Relaxed structures: Cm ScAl3N4(010) [wurtzite (11-20)] on I-42d CuGaS2(101)

2 cells of ScAl3N4(010) on 4 of CuGaS2(101), with [101] along [010]; the film is strained by +4.9% and +4.9% in the plane and −2.6% along its normal. The learned potential PET-MAD placed the film on the substrate, for up to three pairs of terminations. DFT then relaxed up to 6 Å on each side of the interface, with the rest of the substrate held and the rest of the film rigid, and the same atoms of each slab alone.

The interface (72 Al, 40 Cu, 40 Ga, 96 N, 80 S and 24 Sc atoms), relaxed in r2SCAN+rVV10:
352
Lattice="-10.611 0 0 0 -11.7306 0 0 0 56" pbc="T T F"
S -6.631 -6.7 7.12
S -1.326 -6.7 7.12
S -9.284 -0.834 7.12
S -3.979 -0.834 7.12
S -9.345 -8.995 8.107
S -4.04 -8.995 8.107
S -6.692 -3.13 8.107
S -1.387 -3.13 8.107
Ga -8.339 -10.96 8.245
Ga -3.034 -10.96 8.245
Ga -5.686 -5.095 8.245
Ga -0.381 -5.095 8.245
Ga -7.966 -7.337 8.8
Ga -2.661 -7.337 8.8
Ga -5.313 -1.472 8.8
Ga -0.008 -1.472 8.8
S -6.557 -11.36 9.528
S -1.252 -11.36 9.528
S -9.21 -5.494 9.528
S -3.904 -5.494 9.528
Cu -10.512 -9.556 9.988
Cu -5.207 -9.556 9.988
Cu -7.859 -3.69 9.988
Cu -2.554 -3.69 9.988
S -6.644 -7.858 10.63
S -1.339 -7.858 10.63
S -9.297 -1.992 10.63
S -3.992 -1.992 10.63
Cu -5.339 -6.085 11.211
Cu -0.033 -6.085 11.211
Cu -7.991 -0.22 11.211
Cu -2.686 -0.22 11.211
S -9.284 -10.161 11.823
S -3.979 -10.161 11.823
S -6.631 -4.296 11.823
S -1.326 -4.296 11.823
Ga -7.958 -8.399 12.412
Ga -2.653 -8.399 12.412
Ga -5.306 -2.533 12.412
Ga 0 -2.533 12.412
S -9.287 -6.632 13.003
S -3.982 -6.632 13.003
S -6.634 -0.767 13.003
S -1.329 -0.767 13.003
Ga -5.306 -10.731 13.595
Ga 0 -10.731 13.595
Ga -7.958 -4.866 13.595
Ga -2.653 -4.866 13.595
S -6.632 -8.964 14.189
S -1.326 -8.964 14.189
S -9.285 -3.099 14.189
S -3.979 -3.099 14.189
Cu -5.306 -7.199 14.778
Cu 0 -7.199 14.778
Cu -7.958 -1.333 14.778
Cu -2.653 -1.333 14.778
S -9.282 -11.298 15.369
S -3.977 -11.298 15.369
S -6.629 -5.433 15.369
S -1.324 -5.433 15.369
Cu -7.958 -9.531 15.961
Cu -2.653 -9.531 15.961
Cu -5.306 -3.666 15.961
Cu 0 -3.666 15.961
S -9.285 -7.766 16.55
S -3.979 -7.766 16.55
S -6.632 -1.901 16.55
S -1.326 -1.901 16.55
Ga -7.958 -5.999 17.144
Ga -2.653 -5.999 17.144
Ga -5.306 -0.134 17.144
Ga 0 -0.134 17.144
S -6.634 -10.098 17.735
S -1.329 -10.098 17.735
S -9.287 -4.233 17.735
S -3.982 -4.233 17.735
Ga -5.306 -8.332 18.327
Ga 0 -8.332 18.327
Ga -7.958 -2.466 18.327
Ga -2.653 -2.466 18.327
S -6.632 -6.564 18.92
S -1.326 -6.564 18.92
S -9.285 -0.699 18.92
S -3.979 -0.699 18.92
Cu -7.958 -10.665 19.51
Cu -2.653 -10.665 19.51
Cu -5.306 -4.799 19.51
Cu 0 -4.799 19.51
S -9.282 -8.898 20.101
S -3.977 -8.898 20.101
S -6.629 -3.033 20.101
S -1.324 -3.033 20.101
Cu -7.958 -7.132 20.693
Cu -2.653 -7.132 20.693
Cu -5.306 -1.267 20.693
Cu 0 -1.267 20.693
S -6.632 -11.232 21.282
S -1.326 -11.232 21.282
S -9.285 -5.367 21.282
S -3.979 -5.367 21.282
Ga -5.306 -9.465 21.876
Ga 0 -9.465 21.876
Ga -7.958 -3.599 21.876
Ga -2.653 -3.599 21.876
S -6.634 -7.698 22.467
S -1.329 -7.698 22.467
S -9.287 -1.833 22.467
S -3.982 -1.833 22.467
Ga -5.306 -5.932 23.059
Ga 0 -5.932 23.059
Ga -7.958 -0.067 23.059
Ga -2.653 -0.067 23.059
S -9.285 -10.03 23.652
S -3.979 -10.03 23.652
S -6.632 -4.165 23.652
S -1.326 -4.165 23.652
Cu -7.958 -8.265 24.242
Cu -2.653 -8.265 24.242
Cu -5.306 -2.4 24.242
Cu 0 -2.4 24.242
S -3.946 -6.472 24.834
S -6.603 -0.619 24.803
S -1.288 -0.619 24.782
S -9.292 -6.506 24.858
Cu -5.311 -10.574 25.429
Cu -0.059 -10.532 25.404
Cu -7.881 -4.792 25.497
Cu -2.549 -4.76 25.512
S -9.241 -3.004 25.934
S -6.621 -8.793 25.986
S -3.949 -2.988 25.964
S -1.39 -8.82 26.099
Ga -7.968 -1.224 26.526
Ga -2.599 -1.249 26.528
Ga -5.262 -7.064 26.595
Ga -0.071 -7.026 26.617
S -9.264 -11.156 27.091
S -3.895 -11.181 27.11
S -6.501 -5.257 27.281
S -1.305 -5.293 27.345
Ga -7.951 -9.416 27.74
Ga -10.468 -3.568 27.779
Ga -5.161 -3.405 27.84
Ga -2.618 -9.489 27.965
S -1.247 -1.814 28.241
S -6.686 -1.769 28.319
S -9.308 -7.65 28.405
S -4.012 -7.624 28.442
Cu -5.54 -11.609 28.461
Cu -0.178 -11.619 28.574
Cu -8.253 -5.639 28.575
S -6.699 -10.029 29.469
S -1.444 -10.244 29.742
S -9.328 -4.01 29.704
Cu -0.251 -8.273 29.838
S -4.087 -3.72 29.795
Cu -5.64 -8.086 29.938
Cu -3.891 -6.019 29.992
Cu -2.176 -2.679 30.154
Cu -7.603 -2.771 30.286
Sc -7.133 -0.037 31.341
Sc -7.035 -5.781 31.381
N -0.845 -7.601 31.541
N -1.024 -1.836 31.454
N -6.296 -7.719 31.749
N -6.462 -2.015 31.66
Al -1.932 -0.198 31.67
Al -4.592 -1.999 31.752
Al -9.796 -1.886 31.782
N -3.769 -0.332 31.767
N -9.058 -0.224 31.798
N -3.574 -6.093 31.928
Al -1.746 -6.085 31.907
Al -9.665 -7.618 31.983
N -8.845 -6.036 32.048
Al -4.492 -7.68 32.07
Sc -1.714 -8.927 32.944
N -6.371 -10.678 32.964
N -6.316 -4.775 33.02
Sc -1.796 -3.003 32.995
Al -9.792 -10.898 33.134
Al -4.456 -10.884 33.09
N -1.144 -10.938 33.1
Al -7.058 -8.904 33.085
Al -7.103 -3.014 33.125
N -9.096 -8.953 33.164
N -3.837 -8.972 33.201
N -1.073 -5 33.211
Al -4.428 -4.906 33.208
N -9.151 -3.055 33.181
N -3.913 -3.06 33.186
Al -9.745 -4.944 33.252
Sc -7.131 -5.992 34.537
N -1.097 -7.8 34.603
N -1.111 -1.913 34.625
Sc -7.119 -0.1 34.562
N -6.467 -8.026 34.701
N -3.852 -6.019 34.746
Al -1.803 -6.001 34.746
N -6.491 -2.133 34.714
Al -4.539 -2.071 34.734
Al -9.784 -2.009 34.734
N -9.248 -0.112 34.74
N -3.873 -0.14 34.721
Al -1.831 -0.131 34.681
Al -4.525 -7.977 34.793
Al -9.767 -7.89 34.771
N -9.249 -5.988 34.812
N -1.203 -10.95 36.248
N -6.438 -10.751 36.203
Al -7.132 -8.96 36.244
Sc -1.809 -8.924 36.206
N -6.445 -4.894 36.191
Al -7.136 -3.09 36.243
Sc -1.819 -3.043 36.211
Al -9.859 -10.898 36.267
Al -4.499 -10.864 36.256
N -9.186 -8.957 36.267
N -3.938 -8.954 36.29
N -1.2 -5.077 36.279
Al -9.857 -5.014 36.302
Al -4.51 -4.985 36.27
N -9.194 -3.079 36.26
N -3.951 -3.073 36.266
N -6.512 -8.035 37.809
Al -4.565 -7.971 37.809
Al -9.802 -7.927 37.808
N -1.124 -7.802 37.809
N -9.274 -6.007 37.81
Sc -7.14 -5.999 37.809
N -3.886 -6.024 37.809
Al -1.842 -6.02 37.809
N -6.512 -2.17 37.809
Al -9.802 -2.062 37.808
Al -4.565 -2.106 37.809
N -1.124 -1.937 37.809
N -3.886 -0.159 37.809
Al -1.842 -0.155 37.809
N -9.274 -0.141 37.81
Sc -7.14 -0.134 37.809
N -1.207 -10.968 39.368
Al -9.871 -10.904 39.369
Al -4.496 -10.859 39.368
N -6.43 -10.735 39.369
N -9.192 -8.957 39.368
Al -7.147 -8.953 39.368
N -3.969 -8.939 39.369
Sc -1.834 -8.932 39.369
N -1.207 -5.103 39.368
Al -9.871 -5.038 39.369
Al -4.496 -4.994 39.368
N -6.43 -4.87 39.369
N -9.192 -3.092 39.368
Al -7.147 -3.088 39.368
N -3.969 -3.074 39.369
Sc -1.834 -3.067 39.369
N -6.512 -8.035 40.928
Al -4.565 -7.971 40.928
Al -9.802 -7.927 40.927
N -1.124 -7.802 40.928
N -9.274 -6.007 40.929
Sc -7.14 -5.999 40.928
N -3.886 -6.024 40.928
Al -1.842 -6.02 40.928
N -6.512 -2.17 40.928
Al -9.802 -2.062 40.927
Al -4.565 -2.106 40.928
N -1.124 -1.937 40.928
N -3.886 -0.159 40.928
Al -1.842 -0.155 40.928
N -9.274 -0.141 40.929
Sc -7.14 -0.134 40.928
N -1.207 -10.968 42.487
Al -9.871 -10.904 42.488
Al -4.496 -10.859 42.487
N -6.43 -10.735 42.488
N -9.192 -8.957 42.487
Al -7.147 -8.953 42.488
N -3.969 -8.939 42.489
Sc -1.834 -8.932 42.488
N -1.207 -5.103 42.487
Al -9.871 -5.038 42.488
Al -4.496 -4.994 42.487
N -6.43 -4.87 42.488
N -9.192 -3.092 42.487
Al -7.147 -3.088 42.488
N -3.969 -3.074 42.489
Sc -1.834 -3.067 42.488
N -6.512 -8.035 44.047
Al -4.565 -7.971 44.047
Al -9.802 -7.927 44.047
N -1.124 -7.802 44.047
N -9.274 -6.007 44.048
Sc -7.14 -5.999 44.047
N -3.886 -6.024 44.047
Al -1.842 -6.02 44.047
N -6.512 -2.17 44.047
Al -9.802 -2.062 44.047
Al -4.565 -2.106 44.047
N -1.124 -1.937 44.047
N -3.886 -0.159 44.047
Al -1.842 -0.155 44.047
N -9.274 -0.141 44.048
Sc -7.14 -0.134 44.047
Al -9.864 -10.886 45.542
Al -9.864 -5.021 45.542
N -1.202 -10.943 45.576
Al -4.488 -10.833 45.552
N -6.422 -10.746 45.647
Al -7.129 -8.957 45.579
N -9.19 -8.94 45.579
N -3.952 -8.921 45.564
N -1.202 -5.078 45.576
Al -4.488 -4.968 45.552
N -6.422 -4.88 45.647
N -9.19 -3.075 45.579
Al -7.129 -3.091 45.579
N -3.952 -3.055 45.564
Sc -1.82 -8.902 45.687
Sc -1.82 -3.037 45.687
N -9.227 -5.998 47.132
N -9.227 -0.133 47.132
N -6.445 -8.025 47.164
Al -9.783 -7.875 47.168
Al -4.484 -7.923 47.158
N -3.859 -5.994 47.162
Al -1.804 -5.945 47.201
N -6.445 -2.16 47.164
Al -4.484 -2.058 47.158
Al -9.783 -2.01 47.168
N -3.859 -0.129 47.162
Al -1.804 -0.08 47.201
N -1.091 -7.735 47.298
Sc -7.086 -6.005 47.304
N -1.091 -1.87 47.298
Sc -7.086 -0.14 47.304
Al -9.927 -10.619 48.331
Al -9.927 -4.753 48.331
Al -4.564 -10.572 48.389
Al -7.231 -9.152 48.428
Al -4.564 -4.706 48.389
Al -7.231 -3.286 48.428
N -9.049 -9.023 48.505
N -3.731 -8.972 48.504
N -9.049 -3.158 48.505
N -3.731 -3.106 48.504
N -1.105 -10.729 48.567
N -1.105 -4.864 48.567
N -6.329 -10.679 48.761
N -6.329 -4.814 48.761
Sc -1.79 -8.876 48.899
Sc -1.79 -3.01 48.899

The strained slab of Cm ScAl3N4(010) [wurtzite (11-20)] alone (72 Al, 96 N and 24 Sc atoms), relaxed in r2SCAN+rVV10:
192
Lattice="-10.611 0 0 0 -11.7306 0 0 0 30.72" pbc="T T F"
Sc -7.058 -5.899 6.601
Sc -7.058 -0.034 6.601
N -0.977 -7.704 6.73
N -0.977 -1.839 6.73
N -6.372 -7.746 6.968
N -3.699 -6.055 7.003
N -8.985 -6.012 7.03
N -6.372 -1.881 6.968
N -3.699 -0.19 7.003
N -8.985 -0.147 7.03
Al -9.823 -7.611 7.136
Al -1.883 -6.179 7.073
Al -9.824 -1.745 7.136
Al -1.883 -0.313 7.073
Al -4.583 -7.642 7.203
Al -4.583 -1.777 7.203
N -6.354 -10.633 8.194
Sc -1.737 -8.909 8.186
N -6.354 -4.768 8.194
Sc -1.737 -3.044 8.186
N -1.101 -10.922 8.347
Al -4.438 -10.778 8.34
Al -7.075 -8.855 8.31
N -1.101 -5.056 8.347
Al -4.438 -4.913 8.34
Al -7.075 -2.99 8.31
Al -9.753 -10.829 8.366
N -9.126 -8.901 8.357
N -3.872 -8.899 8.389
Al -9.753 -4.963 8.366
N -9.126 -3.036 8.357
N -3.872 -3.034 8.389
N -1.087 -7.782 9.848
Sc -7.089 -5.964 9.772
N -1.087 -1.916 9.848
Sc -7.089 -0.099 9.772
N -6.469 -8.002 9.942
N -3.855 -5.986 9.94
Al -1.796 -5.99 9.931
N -6.469 -2.137 9.942
N -3.855 -0.121 9.94
Al -1.796 -0.125 9.931
Al -9.758 -7.871 9.963
Al -4.522 -7.938 9.985
N -9.222 -5.964 9.957
Al -4.522 -2.073 9.985
Al -9.758 -2.005 9.963
N -9.222 -0.099 9.957
N -6.421 -10.739 11.417
Sc -1.794 -8.905 11.426
N -6.421 -4.874 11.417
Sc -1.794 -3.04 11.426
Al -9.833 -10.878 11.484
N -1.175 -10.936 11.473
Al -4.484 -10.84 11.475
N -9.169 -8.937 11.473
Al -7.117 -8.944 11.462
N -3.926 -8.93 11.49
N -1.175 -5.071 11.473
Al -9.833 -5.013 11.484
Al -4.484 -4.975 11.475
N -9.169 -3.072 11.473
Al -7.117 -3.079 11.462
N -3.926 -3.065 11.49
N -6.49 -8.02 13.021
Al -4.543 -7.956 13.022
Al -9.779 -7.912 13.021
N -1.102 -7.787 13.022
N -9.252 -5.991 13.022
Sc -7.117 -5.984 13.022
N -3.864 -6.009 13.021
Al -1.819 -6.005 13.022
N -6.49 -2.155 13.021
Al -4.543 -2.09 13.022
Al -9.779 -2.046 13.021
N -1.102 -1.922 13.022
N -9.252 -0.126 13.022
Sc -7.117 -0.118 13.022
N -3.864 -0.144 13.021
Al -1.819 -0.14 13.022
N -1.184 -10.953 14.581
Al -9.848 -10.888 14.581
Al -4.474 -10.844 14.581
N -6.407 -10.72 14.581
N -9.169 -8.941 14.581
Al -7.125 -8.938 14.581
N -3.946 -8.924 14.582
Sc -1.812 -8.916 14.581
N -1.184 -5.087 14.581
Al -9.848 -5.023 14.581
Al -4.474 -4.979 14.581
N -6.407 -4.854 14.581
N -9.169 -3.076 14.581
Al -7.125 -3.072 14.581
N -3.946 -3.059 14.582
Sc -1.812 -3.051 14.581
N -6.49 -8.02 16.14
Al -4.543 -7.956 16.141
Al -9.779 -7.912 16.14
N -1.102 -7.787 16.141
N -9.252 -5.991 16.142
Sc -7.117 -5.984 16.141
N -3.864 -6.009 16.141
Al -1.819 -6.005 16.141
N -6.49 -2.155 16.14
Al -4.543 -2.09 16.141
Al -9.779 -2.046 16.14
N -1.102 -1.922 16.141
N -9.252 -0.126 16.142
Sc -7.117 -0.118 16.141
N -3.864 -0.144 16.141
Al -1.819 -0.14 16.141
N -1.184 -10.953 17.7
Al -9.848 -10.888 17.701
Al -4.474 -10.844 17.7
N -6.407 -10.72 17.701
N -9.169 -8.941 17.7
Al -7.125 -8.938 17.7
N -3.946 -8.924 17.701
Sc -1.812 -8.916 17.701
N -1.184 -5.087 17.7
Al -9.848 -5.023 17.701
Al -4.474 -4.979 17.7
N -6.407 -4.854 17.701
N -9.169 -3.076 17.7
Al -7.125 -3.072 17.7
N -3.946 -3.059 17.701
Sc -1.812 -3.051 17.701
N -6.49 -8.02 19.26
Al -4.543 -7.956 19.26
Al -9.779 -7.912 19.259
N -1.102 -7.787 19.26
N -9.252 -5.991 19.261
Sc -7.117 -5.984 19.26
N -3.864 -6.009 19.26
Al -1.819 -6.005 19.26
N -6.49 -2.155 19.26
Al -4.543 -2.09 19.26
Al -9.779 -2.046 19.259
N -1.102 -1.922 19.26
N -9.252 -0.126 19.261
Sc -7.117 -0.118 19.26
N -3.864 -0.144 19.26
Al -1.819 -0.14 19.26
Al -9.841 -10.871 20.755
N -1.18 -10.928 20.789
Al -4.465 -10.818 20.764
N -9.168 -8.925 20.791
Al -7.106 -8.941 20.792
N -3.929 -8.906 20.776
N -1.18 -5.062 20.789
Al -9.841 -5.006 20.755
Al -4.465 -4.952 20.764
N -9.168 -3.059 20.791
Al -7.106 -3.076 20.792
N -3.929 -3.04 20.776
N -6.4 -10.73 20.86
Sc -1.798 -8.887 20.9
N -6.4 -4.865 20.86
Sc -1.798 -3.021 20.9
N -9.204 -5.982 22.345
N -9.204 -0.117 22.345
N -6.423 -8.01 22.377
Al -9.76 -7.86 22.381
Al -4.462 -7.908 22.371
N -3.837 -5.979 22.375
Al -1.782 -5.93 22.414
N -6.423 -2.144 22.377
Al -9.76 -1.995 22.381
Al -4.462 -2.043 22.371
N -3.837 -0.113 22.375
Al -1.782 -0.064 22.414
N -1.068 -7.72 22.511
Sc -7.064 -5.99 22.517
N -1.068 -1.854 22.511
Sc -7.064 -0.124 22.517
Al -9.905 -10.603 23.543
Al -9.905 -4.738 23.543
Al -4.541 -10.556 23.602
Al -7.209 -9.136 23.64
Al -4.541 -4.691 23.602
Al -7.209 -3.271 23.64
N -9.027 -9.008 23.718
N -3.708 -8.956 23.716
N -9.027 -3.143 23.718
N -3.708 -3.091 23.716
N -1.082 -10.714 23.78
N -1.082 -4.848 23.78
N -6.307 -10.664 23.974
N -6.307 -4.799 23.974
Sc -1.768 -8.861 24.111
Sc -1.768 -2.995 24.111
